Relaxed structures: amorphous Al0.9Pr0.1O0.91N0.39 on GaN

The learned potential PET-MAD made the insulator by melting and quenching. DFT then relaxed each cell, the stacks only partly.

A periodic stack with two interfaces, and hydrogen caps where the channel is cut (Al54Ga120H18N146O60Pr6), relaxed in r2SCAN:
404
Lattice="9.5674 5.5237 0 -9.5674 5.5237 0 0 0 47.8004" pbc="T T T"
Ga 0.032 0.041 0.007
Ga 0.048 5.543 0.033
Ga 3.247 5.552 0.008
Ga 1.656 8.32 0.011
Ga 6.393 5.511 0.132
Ga -6.327 5.575 0.064
Ga 4.836 2.807 0.215
N 0.05 1.872 0.638
N -7.941 4.643 0.649
N -4.752 4.605 0.593
N -1.555 4.602 0.566
N 1.644 4.622 0.638
N -3.125 7.334 0.624
N 0.045 7.385 0.646
N 3.261 7.398 0.615
N -1.534 10.129 0.644
N -3.146 1.865 0.655
N 3.205 1.868 0.708
N 4.789 4.657 0.754
Ga -1.596 4.603 2.549
Ga 0.005 1.849 2.586
Ga 3.18 1.842 2.628
Ga -3.19 1.855 2.589
Ga -7.97 4.608 2.595
Ga -4.774 4.598 2.553
Ga 1.604 4.604 2.589
Ga -3.17 7.346 2.579
Ga 0.006 7.369 2.591
Ga 3.206 7.372 2.567
Ga -1.582 10.124 2.598
Ga 4.777 4.618 2.656
N 0 0 3.237
N -4.784 2.762 3.237
N -1.595 2.762 3.237
N 1.595 2.762 3.237
N 4.784 2.762 3.237
N -6.378 5.524 3.237
N -3.189 5.524 3.237
N 0 5.524 3.237
N 3.189 5.524 3.237
N 6.378 5.524 3.237
N -1.595 8.286 3.237
N 1.595 8.286 3.237
Ga 0 0 5.194
Ga -4.784 2.762 5.194
Ga -1.595 2.762 5.194
Ga 1.595 2.762 5.194
Ga 4.784 2.762 5.194
Ga -6.378 5.524 5.194
Ga -3.189 5.524 5.194
Ga 0 5.524 5.194
Ga 3.189 5.524 5.194
Ga 6.378 5.524 5.194
Ga -1.595 8.286 5.194
Ga 1.595 8.286 5.194
N -3.189 1.841 5.835
N 0 1.841 5.835
N 3.189 1.841 5.835
N -7.973 4.603 5.835
N -4.784 4.603 5.835
N -1.595 4.603 5.835
N 1.595 4.603 5.835
N 4.784 4.603 5.835
N 7.973 4.603 5.835
N -3.189 7.365 5.835
N 0 7.365 5.835
N 3.189 7.365 5.835
Ga -3.189 1.841 7.791
Ga 0 1.841 7.791
Ga 3.189 1.841 7.791
Ga -7.973 4.603 7.791
Ga -4.784 4.603 7.791
Ga -1.595 4.603 7.791
Ga 1.595 4.603 7.791
Ga 4.784 4.603 7.791
Ga 7.973 4.603 7.791
Ga -3.189 7.365 7.791
Ga 0 7.365 7.791
Ga 3.189 7.365 7.791
N 0 0 8.432
N -4.784 2.762 8.432
N -1.595 2.762 8.432
N 1.595 2.762 8.432
N 4.784 2.762 8.432
N -6.378 5.524 8.432
N -3.189 5.524 8.432
N 0 5.524 8.432
N 3.189 5.524 8.432
N 6.378 5.524 8.432
N -1.595 8.286 8.432
N 1.595 8.286 8.432
Ga 0 0 10.389
Ga -4.784 2.762 10.389
Ga -1.595 2.762 10.389
Ga 1.595 2.762 10.389
Ga 4.784 2.762 10.389
Ga -6.378 5.524 10.389
Ga -3.189 5.524 10.389
Ga 0 5.524 10.389
Ga 3.189 5.524 10.389
Ga 6.378 5.524 10.389
Ga -1.595 8.286 10.389
Ga 1.595 8.286 10.389
N -3.189 1.841 11.029
N 0 1.841 11.029
N 3.189 1.841 11.029
N -7.973 4.603 11.029
N -4.784 4.603 11.029
N -1.595 4.603 11.029
N 1.595 4.603 11.029
N 4.784 4.603 11.029
N 7.973 4.603 11.029
N -3.189 7.365 11.029
N 0 7.365 11.029
N 3.189 7.365 11.029
H -3.189 1.841 12.049
H 0 1.841 12.049
H 3.189 1.841 12.049
H -7.973 4.603 12.049
H -1.595 4.603 12.049
H 4.784 4.603 12.049
H -3.189 7.365 12.049
H 0 7.365 12.049
H 3.189 7.365 12.049
H -3.189 1.841 16.009
H 0 1.841 16.009
H 3.189 1.841 16.009
H -7.973 4.603 16.009
H -1.595 4.603 16.009
H 4.784 4.603 16.009
H -3.189 7.365 16.009
H 0 7.365 16.009
H 3.189 7.365 16.009
N -3.189 1.841 17.029
N 0 1.841 17.029
N 3.189 1.841 17.029
N -7.973 4.603 17.029
N -4.784 4.603 17.029
N -1.595 4.603 17.029
N 1.595 4.603 17.029
N 4.784 4.603 17.029
N 7.973 4.603 17.029
N -3.189 7.365 17.029
N 0 7.365 17.029
N 3.189 7.365 17.029
Ga 0 0 17.669
Ga -4.784 2.762 17.669
Ga -1.595 2.762 17.669
Ga 1.595 2.762 17.669
Ga 4.784 2.762 17.669
Ga -6.378 5.524 17.669
Ga -3.189 5.524 17.669
Ga 0 5.524 17.669
Ga 3.189 5.524 17.669
Ga 6.378 5.524 17.669
Ga -1.595 8.286 17.669
Ga 1.595 8.286 17.669
N 0 0 19.626
N -4.784 2.762 19.626
N -1.595 2.762 19.626
N 1.595 2.762 19.626
N 4.784 2.762 19.626
N -6.378 5.524 19.626
N -3.189 5.524 19.626
N 0 5.524 19.626
N 3.189 5.524 19.626
N 6.378 5.524 19.626
N -1.595 8.286 19.626
N 1.595 8.286 19.626
Ga -3.189 1.841 20.266
Ga 0 1.841 20.266
Ga 3.189 1.841 20.266
Ga -7.973 4.603 20.266
Ga -4.784 4.603 20.266
Ga -1.595 4.603 20.266
Ga 1.595 4.603 20.266
Ga 4.784 4.603 20.266
Ga 7.973 4.603 20.266
Ga -3.189 7.365 20.266
Ga 0 7.365 20.266
Ga 3.189 7.365 20.266
N -3.189 1.841 22.223
N 0 1.841 22.223
N 3.189 1.841 22.223
N -7.973 4.603 22.223
N -4.784 4.603 22.223
N -1.595 4.603 22.223
N 1.595 4.603 22.223
N 4.784 4.603 22.223
N 7.973 4.603 22.223
N -3.189 7.365 22.223
N 0 7.365 22.223
N 3.189 7.365 22.223
Ga 0 0 22.863
Ga -4.784 2.762 22.863
Ga -1.595 2.762 22.863
Ga 1.595 2.762 22.863
Ga 4.784 2.762 22.863
Ga -6.378 5.524 22.863
Ga -3.189 5.524 22.863
Ga 0 5.524 22.863
Ga 3.189 5.524 22.863
Ga 6.378 5.524 22.863
Ga -1.595 8.286 22.863
Ga 1.595 8.286 22.863
N 0 0 24.82
N -4.784 2.762 24.82
N -1.595 2.762 24.82
N 1.595 2.762 24.82
N 4.784 2.762 24.82
N -6.378 5.524 24.82
N -3.189 5.524 24.82
N 0 5.524 24.82
N 3.189 5.524 24.82
N 6.378 5.524 24.82
N -1.595 8.286 24.82
N 1.595 8.286 24.82
Ga 1.564 4.594 25.422
Ga 4.796 4.589 25.447
Ga 3.177 7.378 25.404
Ga -0.016 1.834 25.475
Ga -3.175 1.856 25.464
Ga -4.789 4.612 25.467
Ga -1.596 4.616 25.503
Ga -3.184 7.349 25.497
Ga -6.378 7.357 25.453
Ga -0.02 7.368 25.514
Ga -1.592 10.115 25.459
Ga 1.59 10.128 25.454
N -0.043 1.819 27.443
N -3.171 1.89 27.419
N -4.846 4.568 27.407
N 1.536 4.569 27.368
N 7.921 4.591 27.375
N -6.399 7.342 27.382
N -3.24 7.285 27.449
N 3.13 7.328 27.355
N 1.548 10.11 27.374
N -1.6 4.647 27.453
N 4.764 4.579 27.483
N -0.078 7.395 27.465
Ga 3.117 5.489 27.745
Ga 1.58 2.723 27.972
Ga 6.388 5.557 28
Ga 4.733 8.237 27.953
Ga 1.545 8.281 28.037
Ga -0.048 11 28.027
Ga -1.566 2.828 28.131
Ga -3.249 5.438 28.116
Ga -6.456 5.5 28.084
Ga -4.808 8.21 28.069
Ga -0.005 5.582 28.214
Ga -1.707 8.299 28.199
O 1.679 2.727 29.828
O 6.534 5.858 29.821
O 4.516 8.095 29.787
O -1.2 3.312 29.933
O -4.993 7.883 29.923
O 1.629 8.342 29.865
O -0.154 10.7 29.861
O -3.522 4.995 29.988
N -6.585 5.439 29.975
N 0.452 5.568 30.028
N -2.182 8.6 29.976
Al -5.188 4.293 30.498
Al 0.427 3.8 30.628
Al 7.803 4.764 30.625
Al 3.01 1.757 30.653
Al 5.46 6.884 30.819
Al 1.28 9.973 30.768
Al -3.531 7.943 30.923
Al 0.778 7.12 30.981
Al -2.35 4.069 31.125
O -3.276 2.653 31.57
O 0.272 8.677 31.802
O 4.827 5.877 32.091
O -5.392 4.107 32.201
N 3 2.587 32.326
O 0.288 3.2 32.254
N -8.12 5.536 32.278
N 7.642 5.107 32.413
O 1.126 6.415 32.586
N -3.568 7.784 32.72
Al 1.355 1.89 32.785
N -2.49 4.695 32.853
Al -3.9 3.452 33.131
Al -0.216 10.858 33.133
Pr 2.822 5.068 33.343
Al -6.745 4.68 33.378
Al -2.126 8.997 33.442
Al 6.006 5.858 33.546
Al -5.259 7.696 33.531
Al 0.548 7.917 33.497
Al -2.586 6.335 33.565
O -1.216 7.41 33.713
O 2.287 8.452 33.69
O -5.668 6.074 34.009
O 0.314 1.266 34.129
O -3.163 2.021 34.066
O -0.419 9.542 34.293
O 6.488 4.38 34.629
O -4.934 3.717 34.67
Pr -1.024 3.382 34.833
N 4.459 5.981 34.895
O 4.041 3.108 35.089
O 1.491 3.919 35.087
O -7.509 4.839 35.171
O -3.307 6.186 35.248
Al -4.873 5.349 35.398
Al 2.399 8.672 35.475
Al 5.086 7.648 35.566
O 0.838 7.83 35.683
Al 0.844 0.583 35.761
Al 5.111 4.479 35.765
O -0.823 5.416 35.962
Al -0.481 8.964 36.012
Al 2.541 2.977 36.189
O -0.436 1.83 36.404
O -3.263 2.93 36.591
O -7.323 6.812 36.637
O 3.482 7.897 36.641
Al -2.166 6.306 36.66
O -0.129 10.48 36.779
Pr 1.26 5.768 36.887
O -1.796 8.15 36.87
O -5.135 5.17 37.113
N 5.311 4.333 37.556
Al -0.898 0.795 37.712
N 2.296 3.766 37.813
Al -3.743 4.085 37.822
Al -6.64 5.712 37.95
N -2.644 5.447 38.222
Al -2.632 9.253 38.228
Al 3.343 8.099 38.489
N 2.271 9.625 38.548
Al 3.811 4.398 38.661
N 7.605 5.383 38.893
O 0.125 6.117 38.881
O -0.032 1.694 39.02
Al 1.41 2.746 39.118
O -4.511 3.039 39.096
N 3.076 6.282 39.122
O -6.814 6.953 39.29
Al -1.577 6.286 39.39
O -2.274 8.004 39.505
Al 1.454 5.703 40.032
Pr 5.578 6.2 39.956
Al -0.846 0.6 40.233
Al 1.8 9.986 40.234
N 4.706 3.798 40.31
N 1.461 3.886 40.602
Al 3.583 2.244 40.69
Al -3.424 8.147 40.888
O -1.702 5.858 41.124
N 0.432 10.75 41.103
O -2.068 1.563 41.159
O -6.43 3.964 41.219
N -4.516 6.711 41.23
Pr -3.785 4.497 41.263
O 0.831 6.787 41.362
Al -0.914 7.125 42.079
N 2.533 1.774 42.235
Al 1.378 3.253 42.346
O -2.249 8.317 42.302
Al -8.462 6.12 42.521
Al -5.407 6.534 42.832
Al -1.827 1.92 42.871
Al 1.585 6.526 42.923
Al 3.074 9.267 42.936
N 0.024 2.007 43.303
O -2.773 3.333 43.399
N -5.058 4.81 43.414
N 2.977 7.506 43.449
O 1.613 4.763 43.477
O -7.872 4.8 43.633
O -0.025 7.105 43.647
O 6.915 6.148 43.78
O -5.058 7.764 44.012
Pr -3.174 9.157 44.515
Al -3.866 4.128 44.631
Al 0.115 1.897 45.161
Al 3.3 7.426 45.212
Al 1.673 4.698 45.265
Al 6.507 6.939 45.299
Al 3.456 2.055 45.42
Al -7.851 4.748 45.37
Al 0.106 7.449 45.358
N 5.018 8.082 45.717
N 1.683 2.888 45.795
O -3.206 5.221 45.836
O 0.332 0.224 45.926
O -1.507 2.255 45.94
O 3.033 5.721 45.909
O -1.384 8.223 45.922
N 1.693 8.443 45.895
O 0.348 5.738 45.969
O -6.519 5.852 45.988
O 6.322 5.405 46.134
O 4.695 2.965 46.251
Ga -3.167 5.503 47.607
Ga -4.696 2.78 47.654
Ga -1.558 2.745 47.781
Ga 1.649 2.788 47.77
Ga -1.558 8.292 47.791

A periodic stack with two interfaces, and hydrogen caps where the channel is cut (Al54Ga120H18N146O60Pr6), relaxed in r2SCAN:
404
Lattice="9.5674 5.5237 0 -9.5674 5.5237 0 0 0 48.1548" pbc="T T T"
Ga -1.56 2.75 0.011
Ga 1.611 2.739 0.016
Ga 4.794 2.788 0.024
Ga -6.337 5.51 0.076
Ga -4.75 2.806 0.152
Ga 1.612 8.261 0.349
N 0.034 1.781 0.618
N -1.532 4.595 0.621
N 1.64 4.592 0.605
N 4.769 4.636 0.629
N 0.006 7.337 0.633
N -3.179 7.373 0.626
N -1.607 10.106 0.604
N 1.585 10.124 0.614
N 3.191 1.844 0.672
N -3.148 1.862 0.678
N -4.736 4.646 0.704
N 3.21 7.359 0.721
Ga -1.602 10.121 2.548
Ga -3.173 1.837 2.601
Ga 0.004 1.831 2.578
Ga 3.191 1.852 2.603
Ga -7.982 4.624 2.621
Ga -4.769 4.616 2.624
Ga -1.587 4.599 2.572
Ga 1.601 4.605 2.568
Ga 4.784 4.612 2.574
Ga -0.026 7.349 2.602
Ga -3.187 7.368 2.568
Ga 3.204 7.35 2.659
N 0 0 3.237
N -4.784 2.762 3.237
N -1.595 2.762 3.237
N 1.595 2.762 3.237
N 4.784 2.762 3.237
N -6.378 5.524 3.237
N -3.189 5.524 3.237
N 0 5.524 3.237
N 3.189 5.524 3.237
N 6.378 5.524 3.237
N -1.595 8.286 3.237
N 1.595 8.286 3.237
Ga 0 0 5.194
Ga -4.784 2.762 5.194
Ga -1.595 2.762 5.194
Ga 1.595 2.762 5.194
Ga 4.784 2.762 5.194
Ga -6.378 5.524 5.194
Ga -3.189 5.524 5.194
Ga 0 5.524 5.194
Ga 3.189 5.524 5.194
Ga 6.378 5.524 5.194
Ga -1.595 8.286 5.194
Ga 1.595 8.286 5.194
N -3.189 1.841 5.835
N 0 1.841 5.835
N 3.189 1.841 5.835
N -7.973 4.603 5.835
N -4.784 4.603 5.835
N -1.595 4.603 5.835
N 1.595 4.603 5.835
N 4.784 4.603 5.835
N 7.973 4.603 5.835
N -3.189 7.365 5.835
N 0 7.365 5.835
N 3.189 7.365 5.835
Ga -3.189 1.841 7.792
Ga 0 1.841 7.792
Ga 3.189 1.841 7.792
Ga -7.973 4.603 7.792
Ga -4.784 4.603 7.792
Ga -1.595 4.603 7.792
Ga 1.595 4.603 7.792
Ga 4.784 4.603 7.792
Ga 7.973 4.603 7.792
Ga -3.189 7.365 7.792
Ga 0 7.365 7.792
Ga 3.189 7.365 7.792
N 0 0 8.432
N -4.784 2.762 8.432
N -1.595 2.762 8.432
N 1.595 2.762 8.432
N 4.784 2.762 8.432
N -6.378 5.524 8.432
N -3.189 5.524 8.432
N 0 5.524 8.432
N 3.189 5.524 8.432
N 6.378 5.524 8.432
N -1.595 8.286 8.432
N 1.595 8.286 8.432
Ga 0 0 10.389
Ga -4.784 2.762 10.389
Ga -1.595 2.762 10.389
Ga 1.595 2.762 10.389
Ga 4.784 2.762 10.389
Ga -6.378 5.524 10.389
Ga -3.189 5.524 10.389
Ga 0 5.524 10.389
Ga 3.189 5.524 10.389
Ga 6.378 5.524 10.389
Ga -1.595 8.286 10.389
Ga 1.595 8.286 10.389
N -3.189 1.841 11.029
N 0 1.841 11.029
N 3.189 1.841 11.029
N -7.973 4.603 11.029
N -4.784 4.603 11.029
N -1.595 4.603 11.029
N 1.595 4.603 11.029
N 4.784 4.603 11.029
N 7.973 4.603 11.029
N -3.189 7.365 11.029
N 0 7.365 11.029
N 3.189 7.365 11.029
H -3.189 1.841 12.049
H 0 1.841 12.049
H 3.189 1.841 12.049
H -7.973 4.603 12.049
H -1.595 4.603 12.049
H 4.784 4.603 12.049
H -3.189 7.365 12.049
H 0 7.365 12.049
H 3.189 7.365 12.049
H -3.189 1.841 16.009
H 0 1.841 16.009
H 3.189 1.841 16.009
H -7.973 4.603 16.009
H -1.595 4.603 16.009
H 4.784 4.603 16.009
H -3.189 7.365 16.009
H 0 7.365 16.009
H 3.189 7.365 16.009
N -3.189 1.841 17.029
N 0 1.841 17.029
N 3.189 1.841 17.029
N -7.973 4.603 17.029
N -4.784 4.603 17.029
N -1.595 4.603 17.029
N 1.595 4.603 17.029
N 4.784 4.603 17.029
N 7.973 4.603 17.029
N -3.189 7.365 17.029
N 0 7.365 17.029
N 3.189 7.365 17.029
Ga 0 0 17.669
Ga -4.784 2.762 17.669
Ga -1.595 2.762 17.669
Ga 1.595 2.762 17.669
Ga 4.784 2.762 17.669
Ga -6.378 5.524 17.669
Ga -3.189 5.524 17.669
Ga 0 5.524 17.669
Ga 3.189 5.524 17.669
Ga 6.378 5.524 17.669
Ga -1.595 8.286 17.669
Ga 1.595 8.286 17.669
N 0 0 19.626
N -4.784 2.762 19.626
N -1.595 2.762 19.626
N 1.595 2.762 19.626
N 4.784 2.762 19.626
N -6.378 5.524 19.626
N -3.189 5.524 19.626
N 0 5.524 19.626
N 3.189 5.524 19.626
N 6.378 5.524 19.626
N -1.595 8.286 19.626
N 1.595 8.286 19.626
Ga -3.189 1.841 20.266
Ga 0 1.841 20.266
Ga 3.189 1.841 20.266
Ga -7.973 4.603 20.266
Ga -4.784 4.603 20.266
Ga -1.595 4.603 20.266
Ga 1.595 4.603 20.266
Ga 4.784 4.603 20.266
Ga 7.973 4.603 20.266
Ga -3.189 7.365 20.266
Ga 0 7.365 20.266
Ga 3.189 7.365 20.266
N -3.189 1.841 22.223
N 0 1.841 22.223
N 3.189 1.841 22.223
N -7.973 4.603 22.223
N -4.784 4.603 22.223
N -1.595 4.603 22.223
N 1.595 4.603 22.223
N 4.784 4.603 22.223
N 7.973 4.603 22.223
N -3.189 7.365 22.223
N 0 7.365 22.223
N 3.189 7.365 22.223
Ga 0 0 22.863
Ga -4.784 2.762 22.863
Ga -1.595 2.762 22.863
Ga 1.595 2.762 22.863
Ga 4.784 2.762 22.863
Ga -6.378 5.524 22.863
Ga -3.189 5.524 22.863
Ga 0 5.524 22.863
Ga 3.189 5.524 22.863
Ga 6.378 5.524 22.863
Ga -1.595 8.286 22.863
Ga 1.595 8.286 22.863
N 0 0 24.82
N -4.784 2.762 24.82
N -1.595 2.762 24.82
N 1.595 2.762 24.82
N 4.784 2.762 24.82
N -6.378 5.524 24.82
N -3.189 5.524 24.82
N 0 5.524 24.82
N 3.189 5.524 24.82
N 6.378 5.524 24.82
N -1.595 8.286 24.82
N 1.595 8.286 24.82
Ga -0.005 7.376 25.449
Ga -3.192 1.85 25.472
Ga -0.001 1.84 25.474
Ga 3.169 1.845 25.47
Ga -4.786 4.598 25.456
Ga -1.598 4.601 25.451
Ga 1.591 4.598 25.462
Ga 4.79 4.599 25.478
Ga 7.981 4.617 25.486
Ga -3.186 7.364 25.455
Ga 3.188 7.354 25.476
Ga 1.588 10.128 25.46
N -3.216 1.88 27.428
N -0.034 1.853 27.4
N 3.113 1.854 27.435
N -4.802 4.595 27.402
N -1.627 4.613 27.389
N 1.562 4.599 27.397
N 7.974 4.659 27.442
N 3.189 7.288 27.431
N -3.197 7.355 27.413
N -0.046 7.417 27.376
N 1.595 10.115 27.378
N 4.816 4.555 27.457
Ga -1.605 2.777 28.034
Ga -6.405 5.519 28.001
Ga -3.214 5.511 28.016
Ga -0.033 5.57 27.989
Ga -4.813 8.205 28.027
Ga -1.636 8.345 28.028
Ga 1.599 8.269 28.023
Ga 1.509 2.775 28.123
Ga 3.191 5.425 28.055
Ga 6.382 5.579 28.061
Ga 4.74 8.285 28.083
Ga 0.041 0.026 28.162
O 3.093 4.759 29.843
O -1.45 2.969 29.902
O -6.233 5.329 29.863
O -3.236 5.415 29.925
N -0.113 5.706 29.87
O 6.401 5.734 29.921
O -4.907 7.738 29.862
O 4.613 8.12 29.922
N 1.548 8.345 29.903
O -1.607 8.491 29.927
N 0.42 0.281 29.97
O 1.15 3.037 29.994
Al -0.085 7.535 30.439
Al -7.826 4.683 30.521
Al -1.635 4.714 30.516
Al 1.407 4.728 30.576
Al -0.09 1.881 30.681
Al -4.8 6.083 30.691
Al 4.041 3.546 30.87
Al 7.015 4.299 30.924
Al 5.535 6.964 31.035
Al 3.09 8.011 31.006
O 5.448 4.109 31.689
O 3.938 6.689 31.792
O 8.082 4.821 32.082
N 2.393 9.43 32.128
O -3.06 2.211 32.191
O 3.042 3.031 32.182
O 1.545 5.365 32.16
O -0.025 7.504 32.167
N -1.397 4.737 32.29
O -0.402 1.833 32.463
N -4.973 6.067 32.525
Al -1.742 3.033 32.934
Al 0.029 5.729 33.007
Al 0.933 8.69 33.053
Al 8.661 5.788 33.323
Al -6.156 4.853 33.374
Al -5.973 7.464 33.425
Pr 3.596 5.133 33.615
Pr -2.918 5.774 33.963
O 0.109 9.988 34.005
O -7.048 6.262 34.226
O -0.85 6.562 34.412
O 0.814 4.766 34.59
N 1.548 7.896 34.573
N -2.139 3.504 34.705
O 4.178 2.941 34.755
O 7.941 6.409 34.835
N 4.713 6.754 34.937
N -5.73 4.149 35.099
Al -3.278 2.082 35.288
Al 3.273 7.8 35.354
Al 0.659 6.406 35.463
Al 0.473 9.16 35.543
Al -0.533 3.958 35.575
Al -6.95 5.482 35.857
Al -0.557 0.946 36.27
O -3.11 5.873 36.365
Al -4.498 4.713 36.51
N -8.697 5.223 36.559
O 2.142 6.682 36.581
O -0.127 2.619 36.692
O -0.402 5.346 36.788
N -0.374 8.102 36.842
O -3.9 3.086 37.015
Pr 4.239 2.72 37.175
N -5.81 5.849 37.233
Al -1.679 6.63 37.242
O 7.772 5.808 37.39
O -2.906 8.361 37.626
Al -1.505 9.462 37.672
Al 1.158 7.402 37.834
O 2.563 4.065 38.298
O 2.001 8.85 38.391
Al 1.065 10.328 38.443
Al -4.169 2.573 38.696
Pr 0.228 4.047 38.812
O 4.113 6.845 38.998
Al -1.33 0.817 39.144
Al -5.716 5.615 39.099
N -1.527 6.521 39.14
N -0.635 10.095 39.187
O -2.512 2.197 39.287
Al -3.064 7.523 39.329
Al 3.022 5.415 39.379
N 1.431 6.544 39.445
N -4.83 7.166 39.483
O -7.466 5.663 39.575
N -5.156 3.86 39.695
Al 2.92 8.052 39.718
O 0.055 1.828 39.798
O -3.247 9.066 40.21
Al -0.196 6.92 40.383
Al -1.73 9.77 40.655
Al 4.519 3.005 40.762
Al 1.37 1.092 40.897
N 3.613 4.619 40.892
Al -2.025 2.421 41.017
O -1.154 3.905 41.306
N 7.627 5.993 41.371
O -0.855 8.405 41.359
O 2.81 1.891 41.488
Al -5.035 3.577 41.522
O 2.971 8.034 41.599
O -3.604 2.555 41.855
N 0.343 6.327 42.063
O -8.784 5.784 42.308
O -4.435 8.008 42.384
O -5.172 4.962 42.57
Al 3.772 5.062 42.564
Al -5.617 6.692 42.577
Al -0.716 4.926 42.718
Al 1.819 7.199 42.732
Al 8.745 5.582 42.812
Al -0.732 7.619 42.982
Al 6.178 6.726 43.052
O 5.321 5.167 43.347
O 2.613 5.842 43.648
N -1.848 6.319 43.736
O -1.163 9.471 43.717
O -1.769 1.089 43.932
O -0.036 3.8 43.871
O 5.12 7.669 44.184
O -5.697 6.88 44.302
N 0.98 7.863 44.386
Pr -3.545 8.636 44.46
Pr -4.641 4.579 44.906
Al 1.656 6.258 45.197
Al -0.248 9.073 45.231
Al 0.154 3.549 45.526
Al -1.468 6.26 45.521
Al 7.89 6.415 45.662
Al 4.799 6.83 45.688
Al -6.396 7.305 45.803
N 0.188 5.374 46.138
O -0.304 10.761 46.147
O 1.645 2.671 46.232
N 6.259 5.805 46.229
N -1.475 8.041 46.161
O -1.167 2.525 46.312
O -2.915 5.457 46.308
O 3.159 6.077 46.253
O 4.516 2.801 46.369
O -6.305 5.651 46.427
O -4.945 2.875 46.525
Ga 0.063 5.505 48.049
Ga -1.609 8.277 48.002
Ga -3.139 5.529 48.143
Ga 6.359 5.534 48.071
Ga 3.201 5.553 48.097
Ga -0.028 10.989 48.06
